Relaxed structures: CuAl2 with Zn on 3 of 8 Cu sites and Sb on 6 of 16 Al sites

The cell and atoms relaxed within their starting symmetry. The learned potential PET-MAD chose the sites of any additives.

The crystal (Al10Cu5Sb6Zn3), relaxed in r2SCAN:
24
Lattice="7.9539 -0.1215 0.0358 -3.2181 8.1514 -0.5061 -3.0491 -3.9173 7.2836" pbc="T T T"
Al 0.026 6.852 -0.254
Al 4.614 1.408 0.432
Al 1.605 1.461 0.633
Zn 1.277 4.222 0.907
Cu -0.678 0.405 0.981
Al -0.853 2.88 1.118
Al -2.255 6.844 1.219
Sb 3.906 4.605 1.425
Al 2.267 6.922 1.51
Cu -0.096 5.983 2.093
Al 3.269 0.447 2.603
Cu -2.278 1.465 2.668
Al -1.83 4.12 3.267
Al -0.05 0.526 3.403
Sb 1.675 2.551 3.55
Zn 1.404 -1.431 4.33
Zn -3.734 2.543 4.376
Sb 4.865 -2.158 4.634
Al -3.775 5.182 4.805
Sb -1.987 0.574 5.321
Sb -0.498 3.564 5.881
Cu -5.304 3.585 6.062
Sb 2.552 0.004 6.391
Cu 0.041 -0.89 6.543
